Relaxed point defects in BaGe4O9 (P321)

Each is one defect in a periodic cell, named by the atoms that it adds and removes. Nearby atoms may have rearranged, and its site needn't be the most stable one. Unless it was free, the lattice is the bulk crystal's, which may come from another functional.

One Ba vacancy (Ba5Ge24O54, charge -2), loosely relaxed in r2SCAN:
83
Lattice="0 0 -9.5098 5.8247 -10.0887 0 -5.8247 -10.0887 0" pbc="T T T"
O -1.361 -5.964 -9.09
Ge 0.056 -13.451 -8.993
O 1.348 -5.889 -8.978
O -0.054 -8.206 -8.923
O -0.246 -18.609 -8.458
O 4.462 -11.001 -8.388
O -4.552 -10.526 -8.286
O -3.323 -7.966 -8.175
O 0.679 -3.173 -8.104
O 1.498 -12.73 -8.007
O 2.6 -8.983 -8.017
O -0.071 -15.003 -7.908
O -1.023 -12.544 -7.733
Ge -2.1 -6.786 -7.721
Ge 1.148 -4.827 -7.605
Ge 0.918 -8.546 -7.52
Ge -4.765 -8.451 -7.257
O -2.938 -14.906 -7.197
O -2.968 -5.296 -7.182
Ge -4.741 -11.818 -7.105
Ge 3.632 -10.125 -7.103
O 0.174 -10.032 -6.9
Ge 1.143 -15.403 -6.699
Ge 0.912 -11.649 -6.727
Ge -2.035 -13.473 -6.636
O -1.187 -7.563 -6.427
O 1.428 -7.292 -6.357
O -0.065 -5.065 -6.353
O 0.608 -17.043 -6.275
O -3.241 -12.22 -6.197
O 2.611 -11.252 -6.16
O -4.407 -9.503 -5.869
O 4.554 -9.223 -5.891
O -0.149 -1.562 -5.843
O 1.34 -14.315 -5.326
O -0.013 -12.016 -5.27
Ge 0.026 -6.626 -5.298
O -1.37 -14.284 -5.226
Ba -1.882 -10.089 -4.756
Ge 5.819 -10.088 -4.759
Ba 3.87 -6.794 -4.781
Ba 3.87 -13.387 -4.731
O -1.37 -5.897 -4.296
Ge 0.024 -13.555 -4.221
O -0.011 -8.163 -4.248
O 1.341 -5.861 -4.193
O -0.146 -18.614 -3.674
O 4.555 -10.954 -3.626
O -4.407 -10.674 -3.649
O 2.61 -8.929 -3.356
O -3.238 -7.959 -3.32
O -0.066 -15.116 -3.167
O 1.425 -12.887 -3.161
O 0.605 -3.134 -3.241
O -1.19 -12.618 -3.095
Ge -2.032 -6.705 -2.883
Ge 0.911 -8.53 -2.789
Ge 1.142 -4.775 -2.82
O 0.172 -10.145 -2.611
Ge 3.631 -10.055 -2.413
Ge -4.739 -8.357 -2.412
O -2.97 -14.879 -2.338
Ge -4.764 -11.726 -2.261
O -2.937 -5.269 -2.326
Ge 0.92 -11.632 -1.997
Ge 1.15 -15.349 -1.917
Ge -2.099 -13.392 -1.796
O -1.02 -7.638 -1.788
O -0.074 -5.181 -1.615
O 2.603 -11.201 -1.501
O 1.5 -7.449 -1.509
O 0.683 -17.002 -1.413
O -3.32 -12.209 -1.344
O -4.553 -9.65 -1.232
O 4.459 -9.178 -1.127
O -0.246 -1.566 -1.06
O -0.054 -11.975 -0.596
O 1.349 -14.285 -0.544
Ge 0.057 -6.73 -0.525
O -1.36 -14.218 -0.43
Ba 3.87 -13.444 0
Ge 5.7 -10.088 -0.003
Ba 3.867 -6.735 -0.009

One Ba vacancy (Ba5Ge24O54, charge -1, atomic moments summing to 0.9 μB), loosely relaxed in r2SCAN:
83
Lattice="0 0 -9.5098 5.8247 -10.0887 0 -5.8247 -10.0887 0" pbc="T T T"
O -1.364 -5.979 -9.095
Ge 0.055 -13.474 -8.979
O 1.344 -5.889 -8.978
O -0.038 -8.207 -8.926
O -0.248 -18.613 -8.455
O 4.466 -11.004 -8.385
O -4.553 -10.523 -8.287
O -3.335 -7.954 -8.179
O 0.684 -3.167 -8.104
O 1.491 -12.702 -8.031
O 2.602 -8.993 -8.03
O -0.069 -15.012 -7.897
O -1.013 -12.551 -7.725
Ge -2.12 -6.771 -7.721
Ge 1.156 -4.819 -7.605
Ge 0.938 -8.556 -7.503
Ge -4.769 -8.441 -7.252
O -2.933 -14.902 -7.193
O -2.969 -5.279 -7.182
Ge -4.74 -11.819 -7.1
Ge 3.63 -10.13 -7.101
O 0.167 -10.033 -6.906
Ge 1.145 -15.406 -6.687
Ge 0.905 -11.646 -6.719
Ge -2.039 -13.466 -6.625
O -1.165 -7.566 -6.464
O 1.439 -7.295 -6.356
O -0.059 -5.069 -6.357
O 0.616 -17.045 -6.256
O -3.237 -12.206 -6.193
O 2.606 -11.257 -6.162
O -4.415 -9.512 -5.877
O 4.547 -9.222 -5.892
O -0.15 -1.56 -5.841
O 1.34 -14.303 -5.331
O -0.018 -12.012 -5.262
Ge 0.035 -6.626 -5.304
O -1.382 -14.266 -5.203
Ba -1.891 -10.09 -4.759
Ge 5.803 -10.088 -4.758
Ba 3.876 -6.787 -4.777
Ba 3.875 -13.393 -4.738
O -0.016 -8.167 -4.258
O -1.379 -5.915 -4.318
Ge 0.032 -13.554 -4.216
O 1.342 -5.874 -4.189
O -0.147 -18.616 -3.676
O 4.547 -10.954 -3.624
O -4.416 -10.668 -3.638
O 2.606 -8.922 -3.352
O -3.234 -7.972 -3.323
O 0.614 -3.133 -3.261
O -0.061 -15.11 -3.162
O 1.436 -12.885 -3.162
O -1.168 -12.614 -3.058
Ge -2.036 -6.711 -2.893
Ge 0.904 -8.534 -2.799
Ge 1.145 -4.772 -2.833
O 0.165 -10.145 -2.608
Ge 3.628 -10.05 -2.412
Ge -4.738 -8.355 -2.418
O -2.97 -14.897 -2.338
Ge -4.77 -11.739 -2.263
O -2.933 -5.273 -2.332
Ge 0.935 -11.624 -2.014
Ge 1.156 -15.355 -1.916
Ge -2.119 -13.407 -1.797
O -1.01 -7.629 -1.794
O -0.071 -5.173 -1.627
O 2.599 -11.187 -1.485
O 1.492 -7.479 -1.485
O 0.688 -17.007 -1.413
O -3.334 -12.223 -1.339
O -4.553 -9.653 -1.233
O 4.464 -9.175 -1.129
O -0.25 -1.564 -1.064
O -0.047 -11.975 -0.594
O 1.346 -14.284 -0.544
Ge 0.056 -6.707 -0.537
O -1.363 -14.204 -0.426
Ba 3.873 -13.445 -0.001
Ge 5.689 -10.089 -0.004
Ba 3.874 -6.733 0

One Ge vacancy (Ba6Ge23O54, charge -4), loosely relaxed in r2SCAN:
83
Lattice="0 0 -9.5098 5.8247 -10.0887 0 -5.8247 -10.0887 0" pbc="T T T"
Ba -1.906 -3.368 -9.441
Ba -1.958 -16.647 -9.294
Ge 0.161 -13.439 -8.966
Ba -1.994 -10.408 -8.988
O -1.481 -5.984 -8.994
O -0.136 -8.306 -8.941
O 1.218 -6.033 -8.871
O 4.411 -10.948 -8.468
O -0.254 -18.592 -8.448
O -4.605 -10.651 -8.424
O 0.112 -15.085 -8.123
O 2.587 -8.897 -8.072
O -3.355 -8.023 -8.054
O 1.712 -12.766 -8.037
O 0.781 -3.285 -8.006
O -0.686 -12.387 -7.762
Ge -2.271 -6.678 -7.578
Ge 0.904 -8.546 -7.537
Ge 1.305 -4.934 -7.458
Ge 0.937 -18.38 -7.156
Ge 3.576 -10.097 -7.159
O 2.655 -15.371 -7.053
Ge -4.603 -11.86 -7.107
O 0.107 -10.038 -7.02
O 2.935 -5.245 -7.028
Ge 0.8 -11.727 -6.849
O -2.99 -11.736 -6.568
Ge 0.818 -15.202 -6.491
O -1.29 -7.557 -6.394
O -0.06 -5.131 -6.305
O 0.464 -16.956 -6.202
O 2.52 -11.15 -6.221
O 1.334 -7.466 -6.216
O -4.471 -9.407 -5.854
O 4.533 -9.213 -5.946
O -0.095 -1.556 -5.901
O -0.716 -14.601 -5.574
Ge -0.059 -6.678 -5.268
O 1.616 -14.268 -5.16
O 0.148 -11.947 -5.212
Ba 3.802 -6.635 -4.925
Ba -1.882 -3.303 -4.869
Ba -1.917 -10.282 -4.784
Ge 5.793 -10.09 -4.815
Ge 0.099 -13.554 -4.318
O -1.384 -5.885 -4.238
O -0.183 -8.18 -4.146
O 1.283 -5.985 -4.106
O 4.52 -10.959 -3.698
O -4.447 -10.71 -3.664
O -0.23 -18.656 -3.648
O -1.368 -12.742 -3.362
O 2.625 -8.879 -3.375
O -3.334 -7.959 -3.367
O 0.656 -3.243 -3.255
O -0.154 -15.01 -3.066
O 1.423 -12.854 -3.122
Ge -2.124 -6.733 -2.889
Ge 0.938 -8.529 -2.837
Ge 1.093 -4.902 -2.744
O 0.194 -10.117 -2.525
Ge 3.709 -9.982 -2.467
Ge 1.008 -18.399 -2.404
O -2.978 -5.263 -2.363
Ge -4.748 -11.825 -2.332
O 2.805 -4.884 -2.242
Ge 1.047 -11.589 -1.984
Ge 1.132 -15.281 -1.913
Ge -2.04 -13.494 -1.928
O -1.278 -7.614 -1.631
O -3.219 -12.191 -1.459
O 2.695 -11.103 -1.496
O 1.339 -7.42 -1.529
O -0.138 -5.164 -1.519
O 0.66 -16.943 -1.408
O -4.483 -9.542 -1.184
O 4.535 -9.114 -1.171
O -0.208 -1.546 -1.133
O -0.018 -11.913 -0.651
O 1.427 -14.13 -0.641
O -1.316 -14.116 -0.464
Ge -0.084 -6.746 -0.458
Ge 5.704 -10.064 -0.021

One Ge vacancy (Ba6Ge23O54, charge -3, atomic moments summing to 0.9 μB), loosely relaxed in r2SCAN:
83
Lattice="0 0 -9.5098 5.8247 -10.0887 0 -5.8247 -10.0887 0" pbc="T T T"
Ba -1.909 -3.367 -9.469
Ba -1.956 -16.691 -9.363
Ba -2.001 -10.343 -9.083
Ge 0.116 -13.462 -8.987
O -1.451 -5.963 -8.971
O -0.123 -8.29 -8.935
O 1.259 -6.034 -8.841
O -0.243 -18.595 -8.45
O 4.423 -10.959 -8.461
O -4.585 -10.637 -8.425
O 0.093 -15.102 -8.135
O 2.592 -8.905 -8.065
O 1.634 -12.768 -8.039
O -3.342 -8.005 -8.048
O 0.838 -3.284 -8.013
O -0.745 -12.387 -7.766
Ge -2.251 -6.667 -7.569
Ge 0.913 -8.538 -7.532
Ge 1.319 -4.926 -7.438
Ge 0.947 -18.388 -7.159
Ge 3.583 -10.106 -7.16
Ge -4.582 -11.855 -7.124
O 2.664 -15.356 -7.048
O 0.1 -10.037 -7.036
O 2.961 -5.238 -6.98
Ge 0.795 -11.71 -6.833
O -2.939 -11.731 -6.596
Ge 0.839 -15.221 -6.529
O -1.273 -7.545 -6.384
O -0.04 -5.119 -6.288
O 0.477 -16.961 -6.194
O 2.522 -11.176 -6.239
O 1.349 -7.459 -6.213
O -4.454 -9.43 -5.869
O 4.549 -9.239 -5.945
O -0.051 -1.581 -5.895
O -0.757 -14.589 -5.608
Ge -0.044 -6.671 -5.25
O 1.55 -14.27 -5.174
O 0.116 -11.933 -5.216
Ba 3.802 -6.693 -4.878
Ba -1.895 -3.314 -4.863
Ba -1.916 -10.231 -4.751
Ge 5.807 -10.111 -4.809
Ge 0.058 -13.527 -4.31
O -1.372 -5.88 -4.223
O -0.171 -8.18 -4.136
O 1.294 -5.988 -4.097
O -0.22 -18.669 -3.658
O 4.521 -10.975 -3.701
O -4.436 -10.715 -3.662
O -1.401 -12.738 -3.367
O 2.619 -8.895 -3.363
O -3.32 -7.957 -3.363
O 0.652 -3.24 -3.254
O -0.174 -15.007 -3.101
O 1.387 -12.849 -3.126
Ge -2.12 -6.724 -2.875
Ge 0.938 -8.527 -2.815
Ge 1.093 -4.895 -2.742
O 0.179 -10.109 -2.491
Ge 3.706 -10.004 -2.466
Ge 1.014 -18.401 -2.413
O -2.989 -5.251 -2.376
Ge -4.749 -11.826 -2.326
O 2.802 -4.888 -2.243
Ge 1.033 -11.587 -1.972
Ge 1.117 -15.276 -1.941
Ge -2.066 -13.491 -1.924
O -1.268 -7.598 -1.613
O 2.69 -11.129 -1.495
O 1.354 -7.412 -1.515
O -0.121 -5.152 -1.497
O 0.638 -16.936 -1.44
O -3.226 -12.186 -1.445
O -4.481 -9.539 -1.187
O 4.531 -9.127 -1.173
O -0.208 -1.544 -1.129
O 1.398 -14.135 -0.653
O -0.043 -11.924 -0.643
O -1.343 -14.133 -0.464
Ge -0.063 -6.728 -0.445
Ge 5.708 -10.067 -0.024

One interstitial O atom (Ba6Ge24O55, charge -2), loosely relaxed in r2SCAN:
85
Lattice="0 0 -9.5098 5.8247 -10.0887 0 -5.8247 -10.0887 0" pbc="T T T"
Ba -1.895 -16.876 -9.499
Ge -0.035 -13.495 -9.106
O -0.063 -8.26 -9.014
O -1.301 -5.97 -9.023
O 1.381 -6.124 -8.729
O -0.252 -18.733 -8.385
O 4.521 -11.042 -8.428
O -4.45 -10.719 -8.405
O -3.337 -7.985 -8.166
O 1.378 -12.715 -8.102
O 2.668 -8.937 -8.053
O -1.279 -12.575 -7.994
O 0.637 -3.311 -8.033
O -0.144 -14.954 -7.906
Ge -2.146 -6.732 -7.695
Ge 0.977 -8.508 -7.608
Ge 1.136 -4.932 -7.468
O 2.774 -15.349 -7.234
Ge 3.729 -10.088 -7.169
O 0.173 -10.043 -7.164
Ge -4.811 -8.367 -7.194
Ge -4.753 -11.902 -7.13
O -2.97 -14.983 -7.024
Ge 0.997 -11.576 -6.818
Ge 1.073 -15.314 -6.685
Ge -2.025 -13.494 -6.692
O -1.277 -7.619 -6.455
O 0.539 -16.968 -6.293
O 2.668 -11.232 -6.262
O 1.365 -7.381 -6.298
O -3.258 -12.269 -6.195
O -0.077 -5.152 -6.209
O -4.422 -9.48 -5.88
O 4.552 -9.206 -5.874
O -0.172 -1.544 -5.898
O -0.085 -11.993 -5.502
O -1.257 -14.29 -5.315
O 1.37 -14.259 -5.309
Ge -0.092 -6.779 -5.244
Ba -1.967 -10.148 -4.777
Ba -1.923 -3.344 -4.767
Ge 5.793 -10.109 -4.739
Ba 3.839 -6.781 -4.731
Ge 0.038 -13.416 -4.292
O -0.067 -8.367 -4.301
O -1.507 -6.018 -4.313
O 1.193 -6.18 -3.989
O 4.487 -10.978 -3.653
O -4.451 -10.806 -3.706
O -0.157 -18.69 -3.627
O 1.675 -16.665 -3.434
O 1.427 -12.586 -3.355
O 0.559 -3.305 -3.365
O -1.257 -12.452 -3.298
O 2.529 -8.936 -3.335
O -0.183 -14.733 -2.961
Ge -2.287 -6.745 -2.899
Ge 0.838 -8.368 -2.761
Ge 1.175 -4.882 -2.795
O -2.874 -14.924 -2.694
O -2.899 -8.491 -2.732
Ge 3.603 -10.039 -2.427
Ge -4.712 -8.181 -2.43
Ge 1.049 -1.843 -2.389
O 0.124 -9.972 -2.277
Ge -1.93 -13.535 -2.055
Ge 1.214 -15.438 -2.011
Ge 0.95 -11.53 -2.015
O -2.742 -5.242 -1.966
O -0.816 -7.382 -1.925
O -3.243 -12.333 -1.56
O 2.611 -11.197 -1.451
O 1.602 -7.388 -1.455
O 0.533 -16.958 -1.256
O 0.252 -4.982 -1.313
O -4.582 -9.527 -1.184
O 4.443 -9.233 -1.107
O -0.174 -1.637 -1.129
O -0.179 -12.015 -0.75
O 1.28 -14.248 -0.641
O -1.464 -14.271 -0.521
Ge 0.142 -6.663 -0.496
Ba -2.053 -10.027 -0.309
Ba 3.828 -13.492 -0.051
Ge 5.74 -10.145 -0.069

One interstitial O atom (Ba6Ge24O55, charge -1, atomic moments summing to 0.9 μB), loosely relaxed in r2SCAN:
85
Lattice="0 0 -9.5098 5.8247 -10.0887 0 -5.8247 -10.0887 0" pbc="T T T"
Ge -0.027 -13.486 -9.09
O -0.048 -8.28 -8.962
O 1.379 -6.071 -8.904
O -1.253 -5.967 -8.919
O -0.179 -18.672 -8.417
O 4.578 -11.038 -8.4
O -4.432 -10.736 -8.426
O -0.067 -15.067 -8.057
O 2.705 -8.997 -8.098
O -3.293 -7.946 -8.09
O 0.573 -3.313 -8.078
O 1.392 -12.802 -8.039
O -1.23 -12.61 -7.915
Ge 1.028 -8.604 -7.618
Ge -2.101 -6.704 -7.576
Ge 1.081 -4.962 -7.583
O 0.178 -10.121 -7.22
Ge -4.793 -8.317 -7.163
Ge 0.999 -1.819 -7.168
Ge 3.72 -10.136 -7.144
O -3.003 -5.22 -7.133
O 2.807 -4.887 -7.141
Ge 0.963 -11.656 -6.766
Ge 1.077 -15.284 -6.74
Ge -2.145 -13.49 -6.7
O 1.371 -7.436 -6.351
O 2.647 -11.264 -6.251
O -1.348 -7.595 -6.263
O -0.119 -5.218 -6.314
O 0.591 -16.93 -6.222
O -3.323 -12.232 -6.235
O -4.445 -9.504 -5.906
O 4.543 -9.222 -5.878
O -0.203 -1.568 -5.896
O 1.24 -14.121 -5.441
O -0.091 -11.898 -5.384
O -1.376 -14.236 -5.318
Ge 0.003 -6.766 -5.231
Ba 3.836 -13.52 -4.782
Ba -1.984 -10.088 -4.77
Ge 5.793 -10.134 -4.768
Ba -1.926 -16.839 -4.705
Ge -0.06 -13.406 -4.284
O 0.002 -8.331 -4.238
O 1.391 -6.051 -4.21
O -1.178 -5.926 -4.055
O -0.157 -18.678 -3.678
O 4.544 -11.047 -3.656
O -4.45 -10.756 -3.66
O 2.207 -15.567 -3.518
O 0.552 -3.315 -3.366
O 1.383 -12.719 -3.289
O 2.65 -9.027 -3.325
O -1.317 -12.472 -3.224
O -3.187 -8.124 -3.188
O -0.312 -14.827 -3.075
Ge 1.088 -4.953 -2.866
Ge 0.975 -8.581 -2.798
Ge -2.164 -6.687 -2.789
O -2.99 -14.976 -2.496
O 0.172 -10.104 -2.35
Ge 3.697 -10.143 -2.394
Ge -4.786 -8.318 -2.412
Ge 1.02 -1.866 -2.406
Ge 1.131 -15.299 -2.082
Ge -2.066 -13.532 -2.015
Ge 0.986 -11.642 -1.953
O -1.087 -7.661 -1.699
O 0.484 -16.913 -1.58
O 1.485 -7.425 -1.559
O -2.803 -5.563 -1.551
O -3.313 -12.316 -1.49
O 0.012 -5.151 -1.494
O 2.661 -11.261 -1.433
O -4.458 -9.48 -1.121
O 4.54 -9.232 -1.137
O -0.189 -1.577 -1.145
O 1.271 -14.111 -0.761
O -0.116 -11.933 -0.613
O -1.429 -14.237 -0.532
Ge 0.05 -6.749 -0.526
Ba -1.916 -16.855 -0.055
Ba -1.968 -10.075 -0.125
Ba 3.853 -13.495 -0.013
Ge 5.795 -10.125 -0.034

One interstitial Ba atom (Ba7Ge24O54, charge +2), loosely relaxed in r2SCAN:
85
Lattice="0 0 -9.5098 5.8247 -10.0887 0 -5.8247 -10.0887 0" pbc="T T T"
Ba -1.948 -3.387 -9.508
Ba -1.934 -16.822 -9.424
Ge -0.193 -13.316 -9.062
O -1.289 -6.07 -9.144
O 1.373 -5.836 -8.985
O 0.074 -8.309 -8.875
O -0.297 -18.794 -8.424
O 4.501 -11.077 -8.416
O -4.43 -10.659 -8.31
O -3.259 -7.983 -8.316
O -1.446 -12.432 -7.992
O 0.608 -3.259 -8.002
O -0.517 -14.747 -7.871
O 2.788 -8.943 -7.931
O 1.277 -12.963 -7.786
Ge -2.134 -6.697 -7.756
Ge 1.099 -8.639 -7.504
Ge 1.062 -4.924 -7.505
O 2.784 -15.259 -7.425
Ge -4.759 -8.328 -7.4
Ge 1.052 -14.955 -7.071
Ge -4.696 -11.905 -7.086
Ge 3.884 -10.098 -7.08
O 0.269 -10.137 -7.032
O 2.761 -4.92 -6.982
O 0.551 -16.76 -6.843
Ge -2.048 -13.549 -6.718
Ge 1.117 -11.635 -6.601
O 1.265 -7.288 -6.398
O -0.289 -5.184 -6.383
O -1.536 -7.503 -6.291
O 2.806 -11.265 -6.197
O -3.259 -12.315 -6.112
O -4.355 -9.173 -5.876
O -0.126 -1.355 -5.918
O 4.606 -9.102 -5.802
O 1.372 -14.319 -5.421
O -1.299 -14.241 -5.268
Ge -0.13 -6.708 -5.268
O 0.104 -11.983 -5.231
Ge -5.736 -9.943 -4.755
Ba -3.856 -6.695 -4.756
Ba 3.697 -6.71 -4.814
Ba -1.827 -10.247 -4.699
Ba -1.847 -3.202 -4.749
O -0.02 -8.252 -4.26
O 1.227 -5.906 -4.279
Ge 0.082 -13.56 -4.246
O -1.429 -5.978 -4.089
O -4.355 -10.655 -3.707
O 0.068 -18.448 -3.635
O 4.72 -10.875 -3.591
O 2.62 -8.979 -3.402
O 0.493 -3.205 -3.309
O 0.097 -15.174 -3.229
O 1.474 -12.937 -3.119
O -1.134 -12.644 -3.132
Ge 1.017 -4.854 -2.909
Ge 0.942 -8.546 -2.799
O -3.139 -7.896 -2.654
O 0.191 -10.159 -2.534
O 2.735 -4.839 -2.468
Ge 3.693 -10.016 -2.425
Ge -1.822 -6.561 -2.435
Ge 0.967 -1.686 -2.427
Ge 0.992 -18.368 -2.104
O -2.954 -5.209 -2.102
Ge -2.206 -13.458 -2.009
Ge 1.039 -11.628 -2.002
Ge 1.095 -15.276 -1.762
O -0.848 -7.829 -1.658
O -0.215 -5.38 -1.725
O -3.311 -12.147 -1.574
O 2.707 -11.192 -1.51
O 1.614 -7.466 -1.526
O 0.543 -16.892 -1.194
O 4.639 -9.162 -1.202
O -4.477 -9.653 -1.086
O -0.193 -1.64 -1.095
O -1.39 -14.183 -0.649
O 0.085 -11.812 -0.527
Ge 0.221 -6.835 -0.454
O 1.228 -14.222 -0.382
Ba -1.954 -10.086 -0.087
Ge -0.079 -0.139 0

One interstitial Ba atom (Ba7Ge24O54, charge +3, atomic moments summing to 0.9 μB), loosely relaxed in r2SCAN:
85
Lattice="0 0 -9.5098 5.8247 -10.0887 0 -5.8247 -10.0887 0" pbc="T T T"
Ba 3.862 -6.732 -9.465
Ge -0.175 -13.362 -9.076
O -1.305 -6.039 -9.14
O 1.351 -5.834 -9.005
O 0.033 -8.301 -8.857
O -0.29 -18.747 -8.449
O 4.521 -11.047 -8.421
O -4.43 -10.59 -8.259
O -3.238 -7.982 -8.322
O -1.427 -12.513 -7.986
O 2.769 -8.944 -7.953
O 0.637 -3.23 -8.026
O -0.468 -14.827 -7.88
O 1.27 -12.999 -7.757
Ge -2.129 -6.691 -7.75
Ge 1.081 -8.651 -7.506
Ge 1.059 -4.905 -7.531
O 2.82 -15.243 -7.397
Ge -4.725 -8.391 -7.425
Ge 1.107 -14.9 -7.053
Ge -4.697 -11.889 -7.077
O 0.253 -10.161 -7.061
Ge 3.863 -10.085 -7.091
O 2.754 -4.922 -6.992
O 0.606 -16.765 -6.833
Ge -2.077 -13.554 -6.683
Ge 1.11 -11.64 -6.593
O 1.266 -7.32 -6.383
O -0.275 -5.183 -6.403
O -1.532 -7.505 -6.292
O 2.801 -11.267 -6.215
O -3.25 -12.289 -6.112
O -4.355 -9.176 -5.865
O -0.123 -1.369 -5.906
O 4.612 -9.106 -5.82
O 1.39 -14.321 -5.387
O -1.277 -14.258 -5.278
Ge -0.13 -6.706 -5.285
O 0.103 -11.987 -5.221
Ge -5.745 -9.956 -4.756
Ba -3.877 -6.717 -4.761
Ba 3.694 -6.716 -4.847
Ba -1.85 -3.206 -4.753
Ba -1.832 -10.253 -4.668
O 1.223 -5.912 -4.285
Ge 0.084 -13.557 -4.227
O -0.05 -8.242 -4.245
O -1.443 -5.963 -4.123
O -4.362 -10.652 -3.693
O 0.064 -18.449 -3.648
O 4.705 -10.88 -3.608
O 2.636 -8.958 -3.401
O 0.495 -3.21 -3.291
O 0.091 -15.172 -3.225
O 1.47 -12.926 -3.097
O -1.158 -12.658 -3.141
Ge 1.017 -4.863 -2.915
Ge 0.952 -8.574 -2.832
O -3.17 -7.856 -2.675
O 0.191 -10.164 -2.517
Ge -1.806 -6.492 -2.455
Ge -4.835 -11.786 -2.418
Ge 3.707 -10.01 -2.436
O 2.724 -4.864 -2.442
Ge 0.923 -18.375 -2.085
O -2.961 -5.177 -2.127
Ge -2.206 -13.48 -2.006
Ge 1.055 -11.621 -1.976
Ge 1.095 -15.272 -1.765
O -0.241 -5.401 -1.752
O -3.302 -12.165 -1.552
O -0.948 -7.823 -1.64
O 2.717 -11.152 -1.488
O 1.532 -7.489 -1.531
O 4.7 -9.13 -1.255
O 0.535 -16.88 -1.192
O -4.437 -9.628 -1.066
O -0.177 -1.609 -1.093
O -1.367 -14.215 -0.664
O 0.101 -11.834 -0.505
O 1.257 -14.233 -0.375
Ge 0.17 -6.838 -0.437
Ba -1.933 -10.111 -0.051
Ba -1.937 -3.366 0
Ge -0.062 -0.113 -0.001

One interstitial Ge atom (Ba6Ge25O54, charge +4), loosely relaxed in r2SCAN:
85
Lattice="0 0 -9.5098 5.8247 -10.0887 0 -5.8247 -10.0887 0" pbc="T T T"
Ge -0.033 -13.465 -8.994
O 1.284 -6.027 -8.975
O -0.074 -8.384 -8.884
O -1.29 -5.961 -8.897
O 4.575 -10.933 -8.575
O -0.222 -18.664 -8.394
O -4.359 -10.675 -8.368
O -1.574 -12.809 -8.254
O -3.375 -7.833 -8.16
O -0.226 -15.149 -8.103
O 0.721 -3.331 -8.112
O 2.698 -8.889 -7.983
Ge -2.214 -6.608 -7.561
Ge 1.019 -5.025 -7.559
Ge 0.985 -8.638 -7.524
O 1.061 -13.097 -7.408
O 2.742 -15.176 -7.228
Ge -4.635 -11.971 -7.194
Ge 3.865 -10.027 -7.245
Ge -4.778 -8.293 -7.197
O 2.733 -5.029 -6.98
O 0.242 -10.171 -6.927
Ge 1.007 -14.963 -6.831
Ge -2.122 -13.642 -6.804
Ge 1.176 -11.594 -6.463
O 2.905 -11.292 -6.379
O -1.489 -7.546 -6.251
O 1.215 -7.371 -6.331
O -0.212 -5.158 -6.309
O -3.174 -12.326 -6.191
O 0.692 -16.821 -6.147
O -0.042 -1.513 -5.985
O 4.693 -9.153 -5.933
O -4.316 -9.323 -5.842
O -0.854 -14.32 -5.732
Ge -0.171 -6.713 -5.215
O 1.496 -14.733 -5.03
Ba 3.538 -6.837 -5.023
O 0.484 -11.999 -4.911
Ge -5.711 -10.112 -4.898
Ba -1.771 -3.327 -4.862
Ba -1.883 -10.176 -4.752
Ge 1.039 -16.56 -4.354
Ge 0.031 -13.635 -4.231
O -0.134 -8.267 -4.165
O 1.236 -5.986 -4.165
O -1.418 -5.849 -4.148
O -0.014 -18.093 -3.776
O 4.685 -10.837 -3.747
O -4.384 -10.604 -3.678
O -1.554 -13.023 -3.571
O 2.628 -8.952 -3.389
O -0.017 -15.41 -3.32
O -3.574 -7.309 -3.283
O 0.594 -3.261 -3.263
Ge 0.937 -8.648 -2.838
Ge 0.979 -4.949 -2.786
O 1.027 -13.202 -2.689
Ge -2.038 -6.371 -2.587
Ge 3.763 -10.009 -2.507
Ge -4.716 -11.834 -2.449
O 0.197 -10.246 -2.439
O 2.783 -15.058 -2.178
Ge 0.716 -18.174 -2.099
O 2.614 -4.941 -2.069
Ge -2.197 -13.576 -2.038
Ge 1.083 -11.638 -1.775
Ge 1.02 -14.987 -1.696
O 2.825 -11.273 -1.657
O -0.344 -5.36 -1.674
O -3.158 -12.152 -1.578
O -1.449 -7.662 -1.526
O 1.288 -7.522 -1.539
O 4.792 -9.021 -1.399
O 0.554 -16.681 -1.153
O -0.068 -1.458 -1.177
O -4.359 -9.337 -1.119
O -0.904 -14.24 -1.012
Ge -0.075 -6.867 -0.445
O 1.5 -14.088 -0.244
O 0.234 -11.784 -0.246
Ba -1.766 -3.387 -0.059
Ge -5.724 -10.093 -0.028
Ba -1.969 -10.088 -0.028
Ba 3.806 -6.695 -0.04
